Relaxed surfaces of Mg2Ti3O8 (P1)

Miller indices refer to the conventional cell with roughly a = 11.7 Å, b = 5.0 Å, c = 5.5 Å, alpha = 62.7°, beta = 74.6°, gamma = 90.0°. A slab's termination, or an adsorbate's site, needn't be the most stable one. Unless it was free, the lattice is the bulk crystal's, which may come from another functional.

A (001) slab (12 Mg, 48 O and 18 Ti atoms), relaxed in r2SCAN with the first 37 atoms held:
78
Lattice="5.0505 0 0 0.1076 11.5651 0 0 0 29.3974" pbc="T T F"
O 4.311 4.064 11.71
O 1.786 2.658 11.75
O 1.667 5.405 11.805
O 4.516 6.846 11.865
O 1.835 8.481 11.868
O 4.485 1.096 11.98
O 4.24 9.797 11.961
O 1.824 11.091 12.084
Mg 2.663 1.244 12.796
Mg 2.667 6.854 12.787
Ti 0.292 11.265 13.165
Mg 0.17 5.312 13.309
Mg 2.702 9.657 13.42
O 3.593 11.32 14.114
O 3.374 5.399 14.207
O 0.836 9.726 14.235
O 1.087 0.952 14.259
O 3.532 2.399 14.324
O 0.979 3.784 14.315
O 1.151 6.897 14.333
O 3.556 8.068 14.345
Ti 2.659 3.92 15.035
Ti 0.178 8.286 15.161
Ti 0.132 2.439 15.448
Ti 2.719 0.706 15.592
Ti 2.727 6.752 15.727
O 1.835 2.368 16.34
O 4.361 0.962 16.38
O 4.242 3.709 16.435
O 2.04 5.15 16.495
O 4.41 6.785 16.499
O 1.764 8.102 16.591
O 2.116 10.965 16.611
O 4.398 9.395 16.715
Mg 0.191 5.158 17.417
Mg 0.295 11.113 17.426
Ti 2.867 9.57 17.795
O 1.917 2.492 7.291
O 4.27 1.051 7.575
Mg 0.23 2.719 8.128
Ti 2.771 1.527 8.456
Mg 5.093 11.319 8.946
Mg 2.629 7.127 9.343
O 3.227 11.369 9.523
O 0.937 1.358 9.552
O 3.661 2.743 9.605
O 3.471 5.445 9.622
O 0.758 7.024 9.593
O 0.985 4.064 9.658
O 0.988 9.783 9.742
O 3.624 8.655 9.756
Ti 0.088 5.568 10.432
Ti 2.63 10.038 10.554
Ti 2.618 4.09 10.823
Ti 0.158 2.363 10.908
Ti 0.142 8.477 11.011
Mg 2.758 3.487 17.902
Mg 0.217 7.983 18.022
O 1.101 9.617 18.775
O 0.974 3.694 18.927
O 3.705 5.135 18.896
O 1.052 6.416 18.937
O 3.396 8.054 18.871
O 3.748 10.837 18.913
O 1.039 0.672 19.059
O 3.625 2.13 19.112
Ti 2.84 6.497 19.708
Ti 0.241 2.354 19.934
Ti 0.512 10.834 20.122
Ti 2.807 0.705 20.221
Ti 0.247 5.29 20.352
O 4.217 6.532 21.012
O 4.422 0.601 21.069
O 1.848 2.066 21.096
O 1.892 5.406 21.144
O 1.967 10.842 21.093
O 4.657 3.669 21.185
Mg 2.757 3.712 21.41

A (101) slab (12 Mg, 48 O and 18 Ti atoms), relaxed in r2SCAN with the first 33 atoms held:
78
Lattice="5.0505 0 0 -2.3686 10.9015 0 0 0 29.3856" pbc="T T F"
Ti 2.719 4.657 11.606
O 1.835 6.48 11.577
O -0.69 5.224 12.211
O 3.448 0.322 12.262
Mg 2.744 8.289 12.495
O -1.325 10.159 12.749
Ti 0.07 0.866 12.909
O 2.009 3.908 13.083
O 0.897 8.749 13.271
O 4.291 2.53 13.844
Mg 0.187 4.388 13.758
O -1.498 7.333 14.054
Ti 0.251 10.619 14.073
O 1.656 1.307 14.282
Ti 0.183 7.761 14.649
Ti 2.759 3.147 14.748
O 1.056 6.083 14.651
O 4.302 0.076 14.757
O 3.662 4.746 15.207
O -0.437 9.496 15.448
O 1.009 3.6 15.584
Mg 0.118 1.8 15.663
Ti 2.706 6.596 15.652
O 1.765 8.165 16.006
Mg 2.765 9.894 16.279
O 3.303 2.208 16.371
Ti 0.242 5.089 16.518
O -0.641 6.911 16.489
O 1.884 5.655 17.123
O 0.972 0.754 17.174
Mg 0.268 8.721 17.407
O 1.249 10.59 17.662
Ti 2.645 1.298 17.821
O -1.434 10.836 7.444
O 1.114 9.855 7.78
Mg 0.169 8.232 8.115
O -0.646 3.373 8.219
Ti 2.377 0.441 8.325
O -1.715 8.26 8.349
O 1.792 2.163 8.881
Mg 2.687 3.956 8.927
Ti 2.608 10.155 8.907
O 1.019 6.803 9.055
O 4.157 0.867 9.405
Ti 0.067 2.721 9.642
O 3.536 5.633 9.717
Ti 2.675 7.337 9.768
O -0.631 10.537 9.841
O 1.099 4.346 10.252
O 1.975 9.04 10.447
O 3.485 3.183 10.72
Ti 0.156 6.076 10.718
Mg 2.572 1.454 10.906
O -0.786 7.733 11.025
Mg 0.195 9.475 11.407
O 0.717 1.751 11.496
O -0.462 4.379 17.977
O -1.444 9.201 18.397
Mg 2.751 4.726 18.584
O 1.824 2.929 18.704
Ti 0.158 0.223 18.976
O 4.214 1.751 19.22
O 1.057 8.004 19.166
O 1.858 0.542 19.67
O 3.577 6.458 19.679
Ti 0.3 3.513 19.825
Ti 2.808 8.316 19.877
Mg 0.304 9.748 19.986
O 1.168 5.235 20.133
O 2.17 10.09 20.363
Mg 2.636 2.216 20.486
O 3.541 3.969 20.55
Ti 0.282 6.923 20.778
O -0.724 8.521 21.022
O 0.921 2.738 21.229
Ti 2.913 5.614 21.209
O 1.927 7.271 21.524
O -0.663 6.036 22.116

A (100) slab (4 Mg, 16 O and 6 Ti atoms), relaxed in r2SCAN with the first 9 atoms held:
26
Lattice="5.0505 0 0 -2.4762 4.9312 0 0 0 25.0178" pbc="T T F"
O 4.203 1.121 10.87
O 3.06 3.818 11.423
Mg -0.143 3.004 11.813
O 1.354 1.56 12.244
Ti 4.822 0.173 12.527
O 0.665 4.474 12.902
O 3.998 1.932 13.535
Ti 2.295 1.071 13.776
O 0.644 0.028 14.2
O 0.632 2.628 7.288
Mg 2.307 1.744 7.795
O 3.708 0.253 8.16
Ti -0.025 3.682 8.508
O 3.219 3.121 8.814
O 1.446 0.624 9.201
Ti 2.382 4.823 9.578
O 0.87 3.355 10.046
Mg 2.374 1.992 10.59
O 1.461 2.414 14.9
Ti -0.137 1.657 15.414
O 3.255 0.38 15.501
Mg 2.24 3.853 15.992
O -1.025 3.062 16.24
O 0.564 0.674 16.803
Ti -0.228 4.616 16.893
O 1.076 3.971 17.75

A (41-1) slab (28 Mg, 112 O and 42 Ti atoms), relaxed in r2SCAN with the first 78 atoms held:
182
Lattice="9.0804 0 0 3.2668 18.0111 0 0 0 25.2989" pbc="T T F"
O 5.437 2.65 10.684
O 3.404 4.77 10.657
O 1.583 6.821 10.696
Ti 8.864 7.252 10.743
O 7.416 0.157 10.765
Mg 7.124 3.975 10.794
O 6.824 11.506 10.804
O 3.168 15.808 10.81
Ti 8.91 1.443 10.925
O 8.977 9.149 10.863
Mg 10.592 10.674 10.893
O 5.005 13.576 10.858
Ti 3.107 13.882 10.929
Ti 10.515 16.39 11.011
Ti 1.309 4.707 11.104
Mg 4.702 16.995 11.126
O 1.12 2.884 11.186
O 6.802 7.231 11.189
Mg 3.054 8.144 11.216
O 4.643 9.596 11.219
Ti 4.742 11.433 11.215
O 3.075 0.369 11.263
O 8.609 5.261 11.294
O 2.989 11.966 11.282
O 10.235 14.155 11.254
O 8.42 16.339 11.334
O 0.598 0.462 12.337
O 7.645 2.582 12.311
O 5.824 4.633 12.35
Mg 2.284 1.787 12.447
Ti 4.024 5.064 12.397
O 5.843 15.98 12.419
O 4.138 6.961 12.517
Mg 5.752 8.486 12.547
O 1.984 9.318 12.458
O 9.246 11.388 12.512
O 7.409 13.62 12.464
Ti 7.348 11.694 12.582
Ti 7.338 17.266 12.579
Ti 5.676 14.202 12.664
O 5.361 0.696 12.84
Ti 5.549 2.519 12.758
O 1.963 5.043 12.842
Mg 8.942 14.807 12.78
O 3.77 3.073 12.948
Mg 7.295 5.956 12.869
O 8.884 7.408 12.873
Ti 8.983 9.245 12.868
O 7.229 9.777 12.936
O 5.396 11.967 12.908
O 10.582 16.192 12.917
O 3.58 14.151 12.988
O 2.805 0.394 13.965
O 0.985 2.445 14.004
O 8.105 16.285 13.991
Ti 8.265 2.875 14.05
O 6.225 7.13 14.112
O 2.569 11.432 14.117
O 10.084 13.791 14.073
Mg 9.792 17.61 14.101
O 8.378 4.773 14.17
Mg 9.993 6.298 14.2
O 4.406 9.2 14.166
Ti 2.508 9.506 14.236
Ti 11.579 15.077 14.233
Ti 9.917 12.014 14.318
Ti 0.71 0.331 14.412
Mg 4.103 12.619 14.434
O 6.204 2.855 14.496
Mg 2.455 3.768 14.523
O 4.044 5.22 14.526
Ti 4.143 7.057 14.522
O 3.788 16.519 14.493
O 8.01 0.885 14.602
O 2.39 7.589 14.59
O 9.637 9.779 14.562
O 7.821 11.963 14.641
O 5.743 14.004 14.57
O 8.468 4.476 7.131
O 0.647 2.09 7.279
O 2.093 11.099 7.309
O 3.844 9.149 7.427
O 3.514 16.373 7.438
O 6.312 7.004 7.52
Mg 7.544 8.48 7.518
O 7.197 15.684 7.536
O 1.589 7.142 7.577
O 9.15 9.602 7.6
Ti 9.282 11.661 7.646
O 9.759 13.481 7.585
O 5.552 17.881 7.646
Ti 0.407 0.286 7.813
Ti 7.889 2.755 7.794
Ti 2.021 9.232 7.81
O 7.693 0.765 7.866
Mg 2.083 3.299 7.934
Ti 9.361 5.857 7.935
O 7.519 11.664 7.948
O 4.987 13.951 7.868
Mg 11.139 15.144 7.854
Ti 5.372 15.736 7.883
O 6.014 2.751 7.996
O 3.649 4.547 7.958
Mg 3.522 12.361 8.031
O 3.276 2.216 9.006
O 1.231 4.788 9.021
Mg 2.948 6.111 8.995
O 8.317 6.991 8.96
O 6.427 9.108 8.995
Ti 4.765 3.677 9.101
Ti 4.614 9.39 9.056
Mg 6.285 12.844 9.125
O 8.036 17.885 9.066
O 4.711 11.322 9.177
O 2.601 13.706 9.156
O 9.824 15.733 9.187
Ti 7.86 15.984 9.193
Ti 3.055 0.495 9.302
Ti 6.119 6.855 9.278
Mg 6.226 1.159 9.412
O 6.03 5.026 9.493
O 2.449 9.42 9.548
O 8.106 2.706 9.598
O 4.322 7.459 9.576
Mg 7.834 10.338 9.649
O 9.535 11.736 9.55
Ti 9.567 13.644 9.579
O 7.827 14.083 9.642
O 5.911 16.214 9.601
O 0.86 0.447 9.659
O 3.203 14.015 15.642
O 10.398 16.226 15.571
O 5.245 0.286 15.658
Ti 3.454 0.634 15.7
O 8.74 7.062 15.739
O 3.425 2.539 15.781
O 1.404 4.948 15.755
O 5.183 11.594 15.841
Mg 5.035 15.399 15.764
Mg 5.21 4.17 15.891
Ti 6.766 7.41 15.935
O 6.766 9.282 15.938
O 1.337 0.624 16.126
O 2.905 9.818 16.137
Ti 8.303 16.181 16.112
O 8.256 3.047 16.219
Ti 8.377 4.892 16.211
Ti 4.957 9.811 16.219
Mg 8.318 10.497 16.193
Ti 6.605 12.895 16.151
O 8.001 14.42 16.24
O 6.663 5.458 16.303
O 4.823 7.496 16.259
O 10.042 11.843 16.288
O 6.461 16.72 16.297
Mg 6.693 1.569 16.371
O 5.317 13.916 17.215
Mg 0.384 1.933 17.283
Ti 1.998 10.729 17.345
O 7.658 12.091 17.338
Mg 9.27 13.415 17.332
Ti 10.932 16.583 17.336
O 5.448 2.715 17.418
O 3.732 4.709 17.41
O 8.017 0.385 17.509
Ti 1.932 5.031 17.52
Ti 9.203 7.51 17.52
Ti 3.426 13.878 17.505
O 3.776 16.02 17.527
Ti 3.671 2.691 17.645
O 9.73 9.457 17.632
O 9.097 16.548 17.707
Mg 5.183 17.395 17.651
O 3.205 0.91 17.826
O 9.059 5.484 17.825
Mg 3.748 7.746 17.852
O 7.52 7.664 17.856
O 4.55 9.517 17.927
O 10.815 14.585 17.91
O 2.036 6.905 18.046
O 1.709 3.238 18.086
O 2.912 12.178 18.081
